Relaxed structures from a DFT study of randomly placed Ti atoms on Hf sites in HfN (Fm-3m); 2.9 per 100 lattice sites, or 6% of the Hf sites

They can include metastable forms, forms that only their symmetry keeps from distorting, and reference structures, such as a clean host or a free molecule. Many lattices were held, and may come from another functional. Learned potentials proposed many of the starting structures, and made any amorphous part.

A periodic cell (98 Hf, 104 N and 6 Ti atoms), relaxed in PBEsol with the lattice free:
208
Lattice="6.7263 -8.9608 6.7265 -11.183 -6.6974 0.0033 4.4879 -6.7164 -11.209" pbc="T T T"
N -4.451 -15.636 -8.964
N -2.238 -13.428 -8.969
Hf 0.021 -13.424 -8.961
N -4.463 -11.188 -8.977
Hf -2.242 -11.201 -8.961
N 0.007 -11.178 -8.966
Hf 2.253 -11.187 -8.96
N -2.233 -8.951 -8.967
N 2.257 -8.946 -8.964
Hf 4.51 -8.931 -8.96
N 4.497 -6.712 -8.978
Ti -4.458 -13.411 -8.949
Hf 0.014 -8.929 -8.945
Hf 2.226 -6.71 -8.946
Ti -2.185 -17.925 -6.724
N 0.003 -17.917 -6.712
Hf -4.439 -15.654 -6.739
N -2.218 -15.685 -6.714
Hf 0.001 -15.676 -6.728
N 2.251 -15.674 -6.713
N -4.459 -13.426 -6.733
Hf -2.239 -13.42 -6.743
N 0.01 -13.436 -6.713
Hf 2.259 -13.427 -6.72
N 4.51 -13.428 -6.723
Hf 6.753 -13.411 -6.722
N -6.705 -11.174 -6.723
Hf -4.462 -11.2 -6.749
N -2.221 -11.183 -6.722
Hf 0.023 -11.195 -6.726
N 2.259 -11.181 -6.714
Hf 4.49 -11.19 -6.724
N 6.76 -11.185 -6.723
N 4.491 -8.953 -6.716
N -4.458 -8.949 -6.726
Hf -2.208 -8.932 -6.729
N 0.014 -8.933 -6.715
Hf 2.236 -8.934 -6.73
Ti 0.016 -6.714 -6.732
N 2.242 -6.715 -6.716
Hf 4.509 -6.719 -6.746
Hf 2.231 -4.495 -6.733
Hf 0.045 -22.355 -4.483
Hf 2.246 -20.153 -4.48
N 0.027 -20.131 -4.495
N -2.208 -17.895 -4.498
Hf 0.009 -17.905 -4.498
N 2.251 -17.909 -4.479
Hf 4.498 -17.905 -4.48
N 6.739 -17.905 -4.471
N -4.451 -15.659 -4.488
Hf -2.2 -15.674 -4.481
N 0.017 -15.674 -4.465
Hf 2.238 -15.667 -4.468
N 4.49 -15.669 -4.472
Hf 6.739 -15.664 -4.493
N 8.984 -15.662 -4.474
Hf -4.455 -13.425 -4.471
N -2.215 -13.431 -4.489
Hf 0.021 -13.445 -4.463
N 2.256 -13.424 -4.477
Hf 4.497 -13.431 -4.482
N 6.746 -13.427 -4.476
Hf 8.993 -13.418 -4.515
Hf -6.697 -11.182 -4.48
N -4.458 -11.183 -4.493
Hf -2.22 -11.186 -4.479
N 0.019 -11.188 -4.481
Hf 2.253 -11.174 -4.466
N 4.498 -11.19 -4.48
Hf 6.751 -11.195 -4.5
N 2.251 -8.951 -4.465
Hf 4.477 -8.954 -4.47
N -6.704 -8.94 -4.493
Hf -4.464 -8.942 -4.483
N -2.216 -8.946 -4.487
Hf 0.029 -8.934 -4.482
N -4.46 -6.704 -4.493
Hf -2.208 -6.713 -4.5
N 0.014 -6.714 -4.501
Hf 2.234 -6.732 -4.485
N 4.479 -6.722 -4.492
Hf 0.01 -4.49 -4.498
N 2.246 -4.487 -4.488
N 0.023 -17.892 -2.256
N 8.981 -13.43 -2.256
N 6.736 -11.204 -2.251
N 2.249 -6.734 -2.252
Hf 0.044 -20.159 -2.23
Hf -2.194 -17.882 -2.233
Hf 2.24 -17.88 -2.237
Hf -4.454 -15.66 -2.238
N -2.202 -15.663 -2.248
Ti 0.017 -15.664 -2.234
N 2.25 -15.669 -2.242
Hf 4.524 -15.668 -2.221
N 6.738 -15.67 -2.227
Hf 2.242 -13.457 -2.24
Hf 6.737 -13.45 -2.224
N -4.456 -13.422 -2.241
Hf -2.201 -13.443 -2.24
N 0.02 -13.436 -2.241
N 4.492 -13.427 -2.241
N -6.701 -11.188 -2.239
Hf -4.46 -11.182 -2.239
N -2.213 -11.193 -2.241
Hf 0.035 -11.167 -2.241
N 2.256 -11.183 -2.242
Hf 4.481 -11.179 -2.237
N 0.037 -8.952 -2.249
Ti 2.261 -8.95 -2.231
N 4.476 -8.956 -2.245
N -8.94 -8.934 -2.233
Hf -6.7 -8.941 -2.239
N -4.461 -8.944 -2.239
Hf -2.229 -8.947 -2.242
N -6.716 -6.701 -2.234
Hf -4.469 -6.706 -2.242
N -2.222 -6.708 -2.249
Hf 0.027 -6.729 -2.235
Hf 4.471 -6.736 -2.24
Hf -2.234 -4.466 -2.242
N 0.005 -4.479 -2.249
Hf 2.242 -4.475 -2.239
Hf 0.006 -2.239 -2.24
N -2.211 -17.906 0.001
Hf 0.027 -17.887 -0.021
N -4.453 -15.661 0.014
Hf -2.198 -15.662 -0.015
N 0.024 -15.664 -0.013
Hf 2.238 -15.669 -0.016
N 4.509 -15.672 0.003
N 6.735 -13.454 0.003
Hf -4.46 -13.424 -0.009
N -2.218 -13.425 0.011
Hf 0.018 -13.442 -0.019
N 2.262 -13.425 0
Hf 4.513 -13.449 -0.003
Hf -6.7 -11.18 -0.004
N -4.463 -11.187 0.021
Hf -2.223 -11.186 -0.003
N 0.017 -11.194 0.002
Hf 2.253 -11.173 -0.018
N 4.491 -11.2 0.002
Hf 6.73 -11.191 -0.007
Hf 0.03 -8.951 -0.018
N 2.252 -8.95 -0.01
Hf 4.476 -8.957 -0.019
Hf -8.944 -8.922 0.018
N -6.708 -8.939 0.014
Hf -4.466 -8.948 0.005
N -2.219 -8.946 0.005
N -8.949 -6.698 0.024
Hf -6.728 -6.701 0.016
N -4.477 -6.708 0.005
Hf -2.228 -6.709 -0.001
N 0.014 -6.713 0
Hf 2.251 -6.73 -0.02
N 4.484 -6.721 0.017
N -6.721 -4.466 0.005
Hf -4.474 -4.469 0.004
N -2.232 -4.47 0.005
Hf 0.011 -4.472 -0.002
N 2.248 -4.478 0.013
Hf -2.235 -2.229 0.004
N 0.003 -2.225 0.005
Hf -2.218 -17.896 2.244
N -2.221 -15.657 2.239
N 0.008 -13.427 2.234
Hf 2.252 -13.429 2.244
N 4.496 -13.436 2.239
N -2.235 -11.188 2.243
Hf 0.015 -11.187 2.248
N 2.255 -11.189 2.234
Hf 4.493 -11.191 2.244
N 6.729 -11.197 2.24
N -4.476 -8.954 2.248
N 0.011 -8.949 2.235
N 4.491 -8.944 2.236
N -2.235 -6.711 2.243
Hf 0.007 -6.71 2.245
N 2.257 -6.708 2.237
N 0.014 -4.462 2.242
Hf 0.019 -15.665 2.252
Hf -4.458 -15.641 2.269
N -4.461 -13.42 2.26
Hf -2.238 -13.422 2.268
N -6.701 -11.173 2.263
Hf -4.483 -11.201 2.286
Hf -2.229 -8.952 2.252
Hf -6.719 -8.943 2.265
Hf 2.252 -8.948 2.255
Hf 4.504 -6.699 2.282
Hf 2.262 -4.481 2.265
N -4.458 -15.628 4.497
Hf -2.235 -15.647 4.482
Ti -4.488 -13.392 4.481
N -2.252 -13.426 4.498
Hf 0.019 -13.425 4.485
N 2.252 -13.429 4.488
Hf -2.247 -11.205 4.487
N -0.004 -11.187 4.49
Hf 2.245 -11.19 4.485
N 4.49 -11.177 4.488
Hf 0.01 -8.949 4.487
N 2.257 -8.943 4.487
Hf 4.506 -8.937 4.487
N 4.507 -6.698 4.488

A periodic cell (98 Hf, 104 N and 6 Ti atoms), relaxed in PBEsol with the lattice free:
208
Lattice="-11.178 0.0001 -6.6911 -4.4944 8.97 8.9603 4.4941 8.9695 -8.9599" pbc="T T T"
Hf -4.455 8.946 -13.439
N -6.697 8.971 -13.408
N -6.695 6.72 -11.185
Hf -4.458 6.732 -11.179
Hf -8.928 6.754 -11.158
N -8.935 8.978 -11.151
Hf -6.71 8.967 -11.162
N -4.455 8.97 -11.186
Hf -2.202 8.967 -11.167
N 0.02 8.967 -11.17
N -6.707 11.21 -11.166
Hf -4.461 11.21 -11.181
Hf -8.934 4.458 -8.954
N -4.456 6.728 -8.95
N 2.243 8.97 -8.953
N -6.699 4.492 -8.945
N -8.935 6.743 -8.937
Hf -6.717 6.745 -8.941
Hf -2.198 6.748 -8.947
Ti -8.93 9.001 -8.906
N -6.717 8.972 -8.94
Hf -4.463 8.972 -8.941
N -2.206 8.971 -8.947
Ti 0.016 8.962 -8.949
N -8.94 11.206 -8.913
Hf -6.738 11.192 -8.92
N -4.468 11.212 -8.943
Hf -2.203 11.194 -8.942
N -6.712 13.442 -8.936
Hf -8.952 13.46 -8.915
Hf -8.944 2.249 -6.691
N -6.705 2.23 -6.712
N -8.939 4.495 -6.705
Hf -6.703 4.482 -6.706
N -4.463 4.488 -6.705
Hf -2.222 4.483 -6.709
N -11.174 6.739 -6.692
Hf -8.941 6.744 -6.716
N -6.704 6.738 -6.703
Hf -4.462 6.731 -6.714
N -2.218 6.728 -6.706
N 2.258 6.72 -6.712
Hf 0.019 6.752 -6.729
Hf -11.146 8.995 -6.713
N -8.94 8.984 -6.717
Hf -6.737 8.993 -6.724
N -4.469 8.972 -6.704
Hf -2.204 8.971 -6.725
N 0.017 8.981 -6.718
Hf 2.236 8.965 -6.739
N -11.153 11.222 -6.694
Ti -8.939 11.161 -6.726
N -6.726 11.221 -6.704
Hf -4.462 11.21 -6.708
N -2.226 11.213 -6.703
Hf 0.009 11.211 -6.707
N 2.243 11.209 -6.702
N -8.943 13.441 -6.706
Hf -11.142 13.454 -6.691
Hf -6.742 13.457 -6.702
N -4.472 13.452 -6.705
Hf -2.208 13.456 -6.688
N -11.164 15.688 -6.7
Ti -8.942 15.713 -6.687
N -6.725 15.689 -6.705
Hf -11.157 17.917 -6.689
Hf -11.185 2.243 -4.455
N -8.943 2.23 -4.46
Hf -6.704 2.243 -4.464
N -4.466 2.24 -4.461
N -11.193 4.482 -4.453
Hf -8.95 4.483 -4.456
N -6.708 4.486 -4.466
Hf -4.465 4.485 -4.462
N -2.218 4.487 -4.471
Hf 0.032 4.466 -4.473
N -8.945 6.739 -4.469
Hf -6.709 6.727 -4.464
N -4.468 6.73 -4.473
Hf -2.225 6.736 -4.465
N 0.016 6.723 -4.481
N -11.181 8.97 -4.465
Hf -8.948 8.995 -4.474
N -6.709 8.971 -4.477
Hf -4.465 8.973 -4.466
N -2.218 8.981 -4.478
Hf 0.026 8.965 -4.45
Hf -11.179 11.211 -4.457
N -8.95 11.222 -4.489
Hf -6.727 11.213 -4.484
N -4.468 11.214 -4.472
Hf -2.207 11.229 -4.465
N 0.014 11.227 -4.468
Hf 2.229 11.21 -4.462
N 2.223 13.442 -4.462
N -11.177 13.455 -4.463
Hf -8.942 13.455 -4.496
N -6.706 13.455 -4.468
Hf -4.47 13.454 -4.469
N -2.208 13.453 -4.465
Ti 0.011 13.466 -4.47
Hf -11.167 15.7 -4.475
N -8.945 15.687 -4.475
Hf -6.726 15.696 -4.485
N -4.47 15.696 -4.459
Hf -11.184 6.724 -4.449
Hf 0.021 2.242 -2.251
N -6.71 2.239 -2.221
Hf -4.471 2.222 -2.211
N -2.229 2.24 -2.226
Hf -11.191 4.486 -2.215
N -8.956 4.482 -2.216
Hf -6.716 4.486 -2.224
N -4.476 4.476 -2.219
Hf -2.232 4.484 -2.232
N 0.009 4.491 -2.236
N -11.2 6.737 -2.206
Hf -8.954 6.723 -2.223
N -6.711 6.732 -2.223
Hf -4.469 6.728 -2.23
N -2.224 6.729 -2.228
Hf 0.024 6.746 -2.238
N -13.427 8.976 -2.203
Hf -11.208 8.988 -2.22
N -8.956 8.97 -2.232
Hf -6.709 8.974 -2.227
N -4.468 8.972 -2.23
Hf -2.233 8.972 -2.233
N 0.032 8.98 -2.239
N -11.203 11.211 -2.225
Hf -8.947 11.213 -2.222
N -6.716 11.213 -2.235
Hf -4.473 11.218 -2.231
N -2.218 11.214 -2.228
Hf 0.04 11.212 -2.232
Hf -11.203 13.437 -2.222
N 0.01 13.445 -2.25
N -13.422 13.451 -2.213
N -8.954 13.457 -2.236
Hf -6.71 13.452 -2.227
N -4.464 13.465 -2.231
Hf -2.214 13.455 -2.244
N -6.71 15.697 -2.233
Hf -4.47 15.712 -2.212
N -2.226 15.696 -2.23
Hf 0.022 15.676 -2.233
N -4.478 2.226 0.018
Hf -2.255 2.226 0.013
N -0.007 2.23 -0.007
Hf -8.959 4.487 0.021
N -6.714 4.475 0.023
Hf -4.476 4.49 0.011
N -2.241 4.476 0.014
Hf 0 4.483 0
N -13.434 6.722 0.046
Hf -11.215 6.722 0.037
N -8.964 6.728 0.019
Hf -6.717 6.723 0.016
N -4.478 6.729 0.02
Hf -2.235 6.724 0.008
Hf -13.433 8.964 0.024
N -11.199 8.97 0.02
Hf -8.956 8.968 0.016
N -6.713 8.969 0.017
Hf -4.472 8.975 0.009
N -2.223 8.971 0.014
N -13.43 11.201 0.007
Hf -11.211 11.215 0.001
N -8.959 11.211 0.012
Hf -6.71 11.216 0.01
N -4.468 11.215 0.018
Hf -2.233 11.215 0.001
Hf -4.471 13.448 0.008
Hf -8.953 13.452 0.014
N -6.711 13.466 0.013
N -2.222 13.461 0.005
N -4.471 15.71 0.009
Hf -2.254 15.714 0.008
N -2.248 6.738 2.249
N -4.476 13.465 2.249
N -4.481 4.473 2.27
Hf -2.261 4.487 2.264
Hf -8.956 6.725 2.258
N -6.721 6.728 2.255
Hf -4.482 6.704 2.273
Hf -11.22 8.946 2.259
N -13.439 8.958 2.254
N -8.968 8.968 2.256
Hf -6.717 8.971 2.259
N -4.478 8.962 2.25
Hf -2.24 8.992 2.264
Hf -8.957 11.214 2.253
N -6.709 11.213 2.252
Hf -4.459 11.213 2.267
N -2.233 11.213 2.257
Hf -2.238 13.436 2.255
Hf -6.706 6.709 4.491
N -4.483 6.723 4.5
Hf -2.266 6.697 4.478
N -11.203 8.968 4.504
Hf -8.961 8.969 4.489
N -6.716 8.961 4.502
Hf -4.467 8.991 4.487
Hf -6.728 11.209 4.493
N -4.466 11.209 4.488
Ti -2.245 11.218 4.476
Hf -6.741 8.969 6.747
N -4.493 8.962 6.725

A periodic cell (98 Hf, 104 N and 6 Ti atoms), relaxed in PBEsol with the lattice free:
208
Lattice="0 -8.9468 8.9461 -4.4911 8.9762 8.9755 -13.426 -2.2322 -2.2321" pbc="T T T"
N -13.433 -2.229 0.007
Hf -11.192 -2.226 0.009
N -8.951 -2.216 0.012
Hf -6.714 -2.23 0.033
N -6.717 0.01 0.023
Hf -4.5 0.005 0.017
N -13.423 -4.474 2.246
Hf -11.19 -4.466 2.249
Hf -13.425 -2.225 2.249
N -11.172 -2.225 2.249
Hf -8.912 -2.223 2.25
N -6.717 -2.234 2.242
Hf -4.519 -2.238 2.238
N -2.257 -2.247 2.235
Hf -0.002 -2.238 2.239
Hf -11.193 0.017 2.247
N -8.936 0.019 2.24
Ti -6.716 0.024 2.245
N -4.496 -0.005 2.238
Hf -2.239 0.003 2.236
Hf -4.503 2.225 2.239
N -8.935 -4.456 2.256
N -13.424 0.017 2.251
N -13.416 -6.704 4.481
Hf -11.16 -6.699 4.497
N -8.942 -6.7 4.507
Hf -6.735 -6.688 4.476
Hf -13.433 -4.465 4.486
N -11.183 -4.464 4.495
Hf -8.932 -4.479 4.479
N -6.709 -4.464 4.471
Hf -4.482 -4.492 4.459
N -2.251 -4.493 4.471
N -13.429 -2.224 4.489
Hf -11.187 -2.226 4.488
N -8.95 -2.232 4.495
Hf -6.719 -2.233 4.451
N -4.481 -2.242 4.473
Hf -2.238 -2.235 4.473
Hf -13.425 0.017 4.492
N -11.179 0.018 4.489
Hf -8.934 0.013 4.467
N -6.722 0.003 4.463
Hf -4.509 0.004 4.46
N -2.254 -0.001 4.477
Hf -6.723 2.236 4.467
N -4.482 2.246 4.478
Hf -2.239 2.242 4.476
Hf -15.673 2.262 4.497
N -13.433 2.262 4.495
Hf -11.191 2.259 4.49
N -8.957 2.261 4.473
N -15.678 4.502 4.5
N -2.247 4.485 4.486
N -13.416 -8.936 6.71
Hf -11.163 -8.919 6.719
N -8.947 -8.912 6.724
Hf -6.732 -8.923 6.708
Hf -13.441 -6.697 6.723
N -11.176 -6.696 6.722
Ti -8.951 -6.681 6.741
N -6.723 -6.702 6.715
Hf -4.455 -6.707 6.692
N -2.244 -6.711 6.689
N -13.409 -4.459 6.727
Hf -11.145 -4.478 6.743
N -8.951 -4.483 6.743
Hf -6.759 -4.486 6.739
N -4.498 -4.473 6.707
Hf -2.243 -4.487 6.696
Hf -13.431 -2.219 6.731
N -11.189 -2.231 6.736
Hf -8.951 -2.241 6.741
N -6.719 -2.241 6.717
Hf -4.484 -2.233 6.716
N -2.247 -2.239 6.713
Hf -15.673 0.021 6.734
N -13.433 0.024 6.736
Hf -11.193 0.017 6.734
N -8.959 0.003 6.727
Hf -6.723 0.007 6.727
N -4.483 0.007 6.711
Hf -2.243 0.006 6.722
Hf -4.494 2.247 6.722
N -15.675 2.265 6.74
Hf -13.428 2.266 6.739
N -11.193 2.262 6.741
Hf -8.961 2.252 6.726
N -6.728 2.251 6.722
N -2.248 2.251 6.721
Hf -15.679 4.509 6.74
Hf -11.199 4.505 6.733
N -8.964 4.495 6.727
Hf -6.727 4.494 6.725
N -4.487 4.489 6.725
Hf -13.435 6.744 6.743
N -13.439 4.51 6.75
N -2.25 -8.948 8.938
Hf -0.003 -8.944 8.944
Hf -11.145 -6.678 8.941
N -8.95 -6.668 8.94
N -4.498 -6.706 8.942
N -2.243 -4.47 8.944
Hf -13.429 -8.932 8.955
N -11.181 -8.924 8.957
Hf -8.932 -8.92 8.956
N -13.409 -6.693 8.961
Hf -6.755 -6.7 8.951
Hf -2.243 -6.71 8.953
Hf -13.443 -4.454 8.965
N -11.176 -4.457 8.965
Ti -8.95 -4.457 8.961
N -6.732 -4.47 8.952
Hf -4.47 -4.469 8.953
N -8.959 -2.25 8.987
Hf -15.673 -2.212 8.969
N -13.415 -2.215 8.972
Hf -11.153 -2.236 8.983
Hf -6.764 -2.243 8.976
N -4.501 -2.23 8.956
Hf -2.243 -2.227 8.954
N -15.684 0.028 8.976
Hf -13.434 0.026 8.978
N -11.194 0.021 8.976
Hf -8.959 0.001 8.986
N -6.725 0.007 8.967
Hf -4.488 0.011 8.961
N -2.247 0.014 8.962
N -8.965 2.246 8.979
Hf -15.681 2.268 8.984
N -13.44 2.27 8.985
Hf -11.2 2.28 8.994
Hf -6.727 2.254 8.965
N -4.487 2.252 8.972
N -15.669 4.509 8.984
Hf -13.415 4.511 9.004
N -11.202 4.512 8.998
Hf -8.987 4.495 8.99
N -6.74 4.494 8.977
Hf -4.494 4.492 8.968
N -8.97 6.738 8.974
Hf -6.731 6.736 8.972
N -4.492 6.736 8.973
Hf -13.432 -6.688 11.198
N -11.183 -6.681 11.189
Hf -8.937 -6.698 11.178
N -6.721 -6.707 11.182
N -2.253 -6.704 11.184
Hf -15.669 -4.45 11.207
N -4.501 -4.471 11.191
Hf -2.244 -4.464 11.19
N -13.413 -4.45 11.203
Hf -11.152 -4.43 11.185
N -8.958 -4.445 11.17
Hf -6.764 -4.44 11.172
N -15.682 -2.207 11.21
Hf -13.442 -2.211 11.209
N -11.178 -2.208 11.204
Ti -8.954 -2.239 11.182
N -6.736 -2.221 11.197
Hf -4.477 -2.225 11.194
N -2.248 -2.222 11.198
Hf -15.667 0.033 11.216
N -13.432 0.038 11.22
Hf -11.185 0.012 11.214
N -8.966 0.006 11.207
Hf -6.749 0.015 11.212
N -4.498 0.017 11.202
N -6.737 2.249 11.225
N -15.68 2.272 11.227
Hf -13.419 2.29 11.217
N -11.194 2.279 11.222
Hf -8.967 2.281 11.227
Hf -4.509 2.257 11.224
Ti -11.209 4.484 11.218
N -8.984 4.503 11.213
Hf -6.727 4.476 11.227
N -4.497 4.497 11.211
N -6.724 -4.459 13.42
Hf -4.487 -4.457 13.428
Hf -13.434 -4.441 13.443
N -11.194 -4.448 13.435
Hf -8.957 -4.433 13.42
N -13.427 -2.197 13.449
Hf -11.181 -2.21 13.431
N -8.965 -2.204 13.412
Hf -6.75 -2.221 13.42
N -4.496 -2.212 13.432
Hf -8.946 0.031 13.431
N -6.727 0.041 13.435
Hf -4.506 0.037 13.439
N -8.963 2.26 13.445
Ti -6.733 2.268 13.446
N -4.505 2.26 13.445
Hf -15.671 -2.202 13.451
N -15.688 0.039 13.456
Hf -13.439 0.049 13.466
N -11.194 0.039 13.453
Hf -4.513 4.483 13.45
N -15.677 -2.192 15.692
N -11.201 -2.196 15.691
Hf -8.967 -2.209 15.68
N -6.73 -2.207 15.67
Hf -4.492 -2.214 15.674
N -8.978 0.032 15.683
Hf -6.736 0.041 15.662
N -4.492 0.028 15.678
Hf -4.516 2.268 15.669
